Relaxed structures: amorphous Al50Si40La10 oxide

A learned potential made each cell by melting and quenching, and set its density. DFT then relaxed only the atoms.

A cell of the glass (Al15La3O51Si12), relaxed in r2SCAN:
81
Lattice="10.3126 0 0 0 10.3126 0 0 0 10.3126" pbc="T T T"
O 0.55 1.086 0.111
Al 6.481 3.472 0.12
O 8.598 5.572 0.188
O 5.399 2.108 0.295
O 3.733 6.281 0.358
O 0.963 7.247 0.415
Al 0.768 2.89 0.709
Si 2.007 0.521 0.848
O 2.171 2.023 1.535
Si 7.718 9.704 1.567
Al 8.671 4.817 1.657
O 1.741 9.552 1.734
O 7.08 3.838 1.816
O 10.024 3.641 1.929
O 8.096 8.153 1.851
O 6.187 10.053 1.886
Al 3.797 5.791 2.035
Al 1.259 7.881 1.98
O 8.638 0.398 2.532
O 3.527 4.14 2.469
Al 3.307 2.473 2.939
O 2.413 6.744 2.859
O 5.149 6.49 2.965
O 8.757 5.804 3.124
O 3.579 0.612 3.242
O 5.323 2.237 3.233
Si 8.784 7.487 3.198
O 0.021 7.877 3.17
Al 5.387 0.356 3.33
Si 6.494 3.352 3.31
O 7.869 2.623 3.864
Si 8.234 0.996 3.992
O 1.95 2.504 4.252
La 10.219 3.931 4.317
O 6.108 4.532 4.331
O 7.998 8.108 4.45
O 6.875 0.277 4.501
Si 5.288 5.953 4.467
Si 2.381 6.642 4.546
O 4.901 9.257 4.518
Al 3.189 9.715 4.496
O 3.745 5.869 5.049
O 2.444 8.201 5.04
O 9.39 1.025 5.088
O 1.182 5.68 5.108
Al 6.53 8.785 5.13
O 6.047 6.881 5.608
Si 2.192 1.998 5.803
O 2.741 0.456 5.882
O 3.143 3.152 6.406
O 0.793 2.24 6.634
Al 9.419 1.627 6.735
O 8.704 3.259 6.747
O 6.437 8.962 6.926
O 6.039 3.547 7.063
Al 6.575 7.069 7.378
Al 4.43 3.242 7.562
Si 7.482 3.841 7.69
O 7.649 5.521 7.719
La 3.805 8.988 7.697
La 1.51 4.783 7.796
O 8.781 0.48 7.982
O 4.247 1.656 8.264
O 5.064 6.953 8.342
O 10.239 6.589 8.43
O 2.34 7.397 8.352
O 3.775 4.652 8.466
Al 7.276 9.584 8.522
O 7.713 7.846 8.645
Al 8.6 6.379 9.041
O 0.537 9.185 8.981
O 7.645 3.16 9.155
Si 0.953 7.639 9.178
O 5.658 10.057 9.167
Si 4.571 5.761 9.407
Al 9.731 0.08 9.472
O 0.993 3.74 9.575
Si 4.74 1.016 9.657
O 5.836 4.974 9.952
O 3.318 0.282 10.193
O 8.196 9.997 10.305

A cell of the glass (Al15La3O51Si12), relaxed in r2SCAN:
81
Lattice="10.3126 0 0 0 10.3126 0 0 0 10.3126" pbc="T T T"
O 6.94 5.362 0.073
O 5.326 9.731 0.317
O 7.451 8.061 0.476
O 0.368 2.769 0.556
O 8.227 3.172 0.999
O 0.231 8.558 0.955
Si 4.336 3.935 1.093
Si 1.185 7.24 1.131
O 3.607 5.358 1.155
Si 7.162 4.388 1.289
Al 8.849 8.576 1.379
O 1.874 0.821 1.536
O 3.276 2.771 1.532
O 5.383 7.339 1.553
O 2.671 7.957 1.607
Al 6.194 8.991 1.678
O 5.741 3.843 1.86
O 7.866 9.928 2.001
Al 3.907 6.732 2.239
Al 2.162 9.529 2.321
O 0.821 6.297 2.393
O 7.929 5.093 2.569
Si 2.862 1.731 2.786
La 10.048 3.569 2.913
O 8.993 7.583 2.877
O 3.469 0.181 3.115
O 6.521 1.481 3.247
Si 7.837 0.596 3.342
O 9.203 1.505 3.434
O 5.69 9.31 3.434
Si 8.155 6.371 3.586
O 1.12 8.929 3.581
O 1.626 2.288 3.806
O 3.782 6.26 3.905
Al 0.348 7.319 3.93
Al 5.1 0.728 3.973
O 4.008 2.272 3.975
O 6.917 6.97 4.318
O 9.379 5.728 4.468
O 7.981 9.888 4.63
Al 6.635 8.643 4.844
O 1.426 6.137 4.975
La 0.138 0.187 5.129
Al 2.86 2.57 5.319
Si 3.031 5.848 5.261
O 9.939 8.058 5.537
O 5.378 0.748 5.71
O 2.939 4.281 5.759
Al 0.054 5.366 5.937
O 9.959 3.69 6.031
O 2.368 1.204 6.329
O 5.949 8.394 6.382
O 3.555 6.673 6.609
O 7.273 2.443 6.694
Si 5.957 1.587 6.934
O 1.539 8.927 6.93
O 9.654 1.063 7.133
Al 8.957 2.702 7.123
Si 0.193 7.981 7.08
O 4.674 2.619 7.403
O 0.408 6.367 7.363
Al 4.746 7.821 7.386
Al 2.389 10.285 7.614
O 9.627 8.756 8.186
O 3.939 9.394 8.175
O 6.078 0.65 8.308
Al 9.879 0.122 8.61
La 2.76 5.591 8.737
Si 3.939 2.662 8.826
O 9.075 3.323 8.757
O 5.022 6.978 8.925
O 1.33 0.485 9
O 2.381 3.09 9
Si 4.922 10.285 9.215
O 3.834 1.195 9.534
O 4.681 3.725 9.802
O 9.056 0.932 9.924
Si 9.215 2.527 10.125
O 1.38 6.507 10.054
Al 1.732 1.739 10.25
Al 6.18 6.918 10.276

A cell of the glass (Al15La3O51Si12), relaxed in r2SCAN:
81
Lattice="10.3126 0 0 0 10.3126 0 0 0 10.3126" pbc="T T T"
Al 9.727 0.31 0.05
O 0.566 1.685 0.177
Al 0.056 5.771 0.231
O 0.955 4.215 0.36
O 5.595 1.864 0.46
Al 2.804 7.159 0.503
Al 4.123 2.796 0.712
Si 7.141 1.838 0.925
O 6.206 9.28 0.915
O 1.031 7.29 1.109
O 7.612 3.388 1.156
Si 0.995 2.842 1.26
O 9.087 5.664 1.385
Al 4.957 5.17 1.562
O 9.998 9.677 1.559
O 2.566 2.622 1.765
Si 7.87 4.795 1.92
O 3.474 6.147 1.9
O 6.511 5.728 2.024
Si 0.831 8.654 2.089
O 2.344 9.239 2.093
O 7.219 0.94 2.356
O 4.666 3.614 2.356
Si 6.313 9.826 2.412
O 0.072 2.849 2.563
O 4.89 10.188 3.03
Al 3.428 2.904 3.409
O 7.228 8.917 3.415
Al 3.246 10.014 3.401
O 8.138 4.458 3.492
Al 3.126 6.067 3.671
O 0.443 8.512 3.688
Al 9.562 3.526 3.947
O 2.733 1.304 4.033
La 8.965 10.226 4.032
O 2.7 4.39 4.13
O 4.542 6.684 4.437
La 6.881 6.28 4.69
O 1.818 6.5 4.793
O 3.058 8.98 4.835
O 9.088 2.107 4.855
O 0.059 4.692 4.923
Al 1.459 8.216 5.231
O 4.452 2.583 5.267
Si 1.573 4.694 5.429
Al 2.905 1.804 5.741
Al 4.259 7.921 5.71
O 6.205 4.477 5.842
O 1.699 3.054 5.966
O 5.921 8.082 6.14
Si 5.721 3.018 6.216
O 0.5 9.248 6.281
O 6.875 1.917 6.367
Al 8.569 2.315 6.536
O 8.344 9.333 6.873
O 1.913 5.184 7.022
O 7.986 6.492 6.996
O 3.043 7.561 6.958
O 2.989 1.137 7.294
O 9.761 1.222 7.307
O 8.907 3.84 7.354
Al 7.173 8.098 7.373
Si 9.788 9.868 7.416
O 5.126 3.051 7.866
Si 2.877 6.234 7.863
Si 8.361 5.247 8.013
O 4.374 5.572 7.956
La 1.174 2.861 8.335
Al 4.189 1.36 8.545
Si 5.348 4.524 8.695
O 6.91 4.877 8.753
O 6.517 8.109 8.949
O 9.538 5.712 9.012
O 10.114 9.62 8.974
O 4.938 10.211 8.983
O 2.219 6.345 9.342
O 3.207 2.368 9.578
Si 5.436 8.921 9.82
O 8.184 1.106 10.268
O 4.786 4.437 10.253
O 4.168 8.004 10.253

A cell of the glass (Al15La3O51Si12), relaxed in r2SCAN:
81
Lattice="10.3126 0 0 0 10.3126 0 0 0 10.3126" pbc="T T T"
Al 1.355 8.735 0.089
O 10.098 9.805 0.059
O 1.969 5.421 0.266
O 9.588 5.573 0.417
Si 7.455 1.142 0.661
O 6.336 2.298 0.676
Al 0.102 0.973 0.99
Al 4.624 2.238 0.963
O 8.831 1.905 1.1
Si 0.706 5.948 1.132
O 2.156 9.987 1.106
O 6.506 5.339 1.221
O 4.036 3.84 1.547
O 0.806 7.603 1.538
O 7.146 10.186 1.601
O 4.412 0.858 1.928
La 8.379 4.185 2.034
Al 5.163 5.006 2.34
Si 3.11 0.025 2.373
O 0.577 5.084 2.504
O 4.307 6.49 2.509
O 0.07 0.232 2.567
O 8.574 8.293 2.747
Al 10.221 8.782 2.676
Si 7.318 9.279 2.95
O 3.468 8.945 3.141
O 6.014 8.396 3.283
O 2.409 1.07 3.42
Si 4.526 7.76 3.459
O 5.718 3.97 3.589
Al 0.854 0.67 4.233
Al 0.619 5.03 4.245
O 7.607 10.302 4.202
O 9.214 4.352 4.332
O 0.49 9.097 4.371
O 10.083 1.986 4.54
La 4.008 2.826 4.557
O 0.741 6.617 4.893
O 4.313 7.183 4.973
O 5.415 1.23 5.134
O 1.824 4.105 5.163
Si 6.961 0.943 5.347
Si 9.238 3.042 5.37
Si 0.329 7.989 5.548
O 7.78 2.335 5.598
O 1.604 0.711 5.875
O 9.145 7.897 6.13
Si 4.976 6.699 6.365
O 6.397 7.414 6.534
O 5.02 5.082 6.599
O 9.852 3.735 6.731
O 7.095 10.303 6.744
Al 7.654 8.537 6.833
O 1.38 8.566 6.788
Al 1.287 4.152 6.859
Si 1.154 10.275 7.18
O 3.957 7.389 7.544
O 9.926 0.061 7.62
O 1.339 5.768 7.552
O 5.781 2.411 7.933
O 2.026 3.088 8.008
Al 5.678 4.144 7.992
Al 2.004 7.303 8.096
Al 6.194 0.75 8.178
La 9.26 6.124 8.399
O 2.065 0.444 8.465
O 8.165 8.325 8.503
O 5.024 9.81 8.565
O 7.039 5.132 8.689
Si 4.461 8.345 8.904
Al 9.031 9.749 8.984
Si 2.065 1.945 9.135
O 0.591 7.662 9.164
O 7.607 0.583 9.409
O 4.619 4.816 9.357
O 2.903 8.273 9.448
O 5.475 7.489 9.781
O 3.434 2.427 9.944
Al 5.995 5.857 9.931
O 0.942 2.089 10.276
Al 3.248 4.291 10.306

A cell of the glass (Al15La3O51Si12), relaxed in r2SCAN:
81
Lattice="10.3126 0 0 0 10.3126 0 0 0 10.3126" pbc="T T T"
O 4.61 6.462 0.347
Al 7.709 8.657 0.347
O 0.622 2.411 0.824
O 5.555 1.001 1.097
Al 0.323 4.329 1.168
O 5.991 8.692 1.308
O 10.146 6.154 1.394
La 2.237 7.123 1.403
La 5.784 3.57 1.611
Al 5.596 6.999 1.711
O 7.035 6.052 1.839
O 8.707 8.341 1.757
O 3.49 9.684 1.791
Si 5.11 9.993 1.946
O 1.816 4.414 2.182
Al 0.063 1.802 2.395
Al 8.631 6.63 2.441
O 9.714 3.387 2.699
O 1.104 8.921 2.682
O 9.4 0.523 2.818
O 4.022 3.164 2.941
O 4.29 6.817 2.894
O 1.768 1.705 3.012
Al 9.673 9.167 3.018
Al 2.288 10.221 2.99
Si 2.463 3.314 3.209
O 7.127 3.4 3.296
O 5.331 10.057 3.533
Si 8.553 3.891 3.747
O 8.897 5.459 3.796
O 9.043 7.85 4.117
O 6.515 7.309 4.391
Al 4.858 6.832 4.552
O 2.051 3.805 4.711
O 2.714 9.965 4.677
Al 4.48 9.813 5.038
Si 7.797 7.785 5.212
O 8.874 3.455 5.317
O 0.031 9.817 5.436
O 4.027 5.675 5.633
O 4.303 8.144 5.602
O 1.682 7.336 5.801
Al 1.592 9.141 5.809
Al 3.176 4.156 6.008
La 0.011 5.647 5.984
O 7.824 9.228 5.968
O 6.482 2.548 6.195
O 4.943 0.442 6.332
O 8.057 6.705 6.399
Si 8.027 2.67 6.501
Si 9.147 10.015 6.519
Al 3.272 7.071 6.594
O 8.739 1.245 6.672
O 3.991 2.873 6.712
Si 5.196 1.86 6.991
O 2.044 4.791 7.304
O 1.962 9.243 7.526
O 8.187 3.633 7.828
O 9.707 9.392 7.927
O 9.639 5.928 8.124
Al 7.868 6.406 8.158
O 3.769 6.971 8.234
O 5.514 1.646 8.548
O 6.227 5.87 8.544
Si 0.844 9.226 8.693
Si 2.322 4.333 8.867
O 9.72 2.056 8.98
O 1.985 2.742 8.991
Si 4.718 5.995 9.081
O 3.917 4.539 9.184
Si 8.622 3.194 9.351
Si 0.843 1.803 9.643
O 1.142 0.224 9.656
O 8.275 7.277 9.676
O 0.811 7.91 9.684
Al 6.477 1.083 9.846
Al 9.979 6.411 9.806
O 7.506 10.058 9.757
O 1.402 5.177 9.956
O 7.384 2.601 10.212
O 9.256 4.389 10.238

A cell of the glass (Al15La3O51Si12), relaxed in r2SCAN:
81
Lattice="10.3126 0 0 0 10.3126 0 0 0 10.3126" pbc="T T T"
O 9.742 1.213 0.039
O 10.073 4.1 0.077
O 0.061 9.186 0.112
O 5.001 9.446 0.064
Si 9.122 2.766 0.163
O 4.246 3.65 0.26
Al 0.301 0.234 1.243
O 2.113 8.027 1.204
O 1.789 1.093 1.367
Si 5.306 9.841 1.609
O 4.282 0.827 1.699
O 8.458 2.571 1.684
Si 4.518 4.036 1.828
O 6.789 0.045 1.887
O 4.447 5.624 1.976
O 5.96 3.551 2.325
Si 2.985 1.537 2.387
Al 7.981 1.031 2.541
O 3.301 3.128 2.502
O 4.981 8.589 2.511
O 9.482 10.219 2.647
O 0.717 6.07 2.818
Al 1.848 7.376 2.808
Al 4.783 6.968 3
Al 7.458 3.662 3.178
O 8.576 4.984 3.152
Si 9.706 5.969 3.707
O 9.084 7.551 3.726
O 1.112 8.732 3.7
O 2.702 0.928 3.829
O 3.21 7.017 3.848
Si 9.847 8.987 3.805
O 7.497 1.918 3.979
O 5.659 6.721 4.495
O 6.848 4.016 4.95
Al 3.682 1.244 5.166
O 10.111 5.432 5.236
O 9.63 9.673 5.236
O 5.28 0.478 5.287
Al 6.216 2.237 5.26
O 4.48 2.807 5.273
Al 3.841 6.889 5.501
Al 6.266 5.55 5.595
O 0.234 2.231 6.14
O 4.222 8.524 6.087
O 7.03 9.059 6.247
O 4.594 5.448 6.302
O 2.171 6.704 6.318
Si 5.493 9.518 6.327
Al 1.103 5.321 6.413
O 2.163 3.806 6.49
Al 3.93 3.884 6.546
O 2.643 1.042 6.561
La 1.505 8.942 6.633
Al 8.617 9.654 6.638
La 8.746 3.445 6.691
O 6.759 2.187 6.911
Si 1.55 2.266 7.013
O 7.337 5.704 6.983
O 8.741 0.81 7.632
O 9.759 8.884 7.797
O 0.149 4.946 7.867
O 5.289 10.026 7.877
O 4.204 3.217 8.09
Al 7.202 1.414 8.493
O 1.547 1.996 8.58
Si 7.078 5.995 8.572
O 6.372 7.392 8.828
O 2.139 8.877 8.927
O 6.17 4.757 9.122
Al 6.139 9.049 9.146
Al 9.311 10.078 9.113
O 8.211 2.826 9.154
Si 5.232 3.473 9.312
O 8.515 5.929 9.331
La 3.48 0.894 9.36
Si 10.049 5.409 9.381
O 7.543 10.057 9.41
O 5.814 1.962 9.498
O 0.721 6.636 9.763
Si 1.334 8.105 10.122
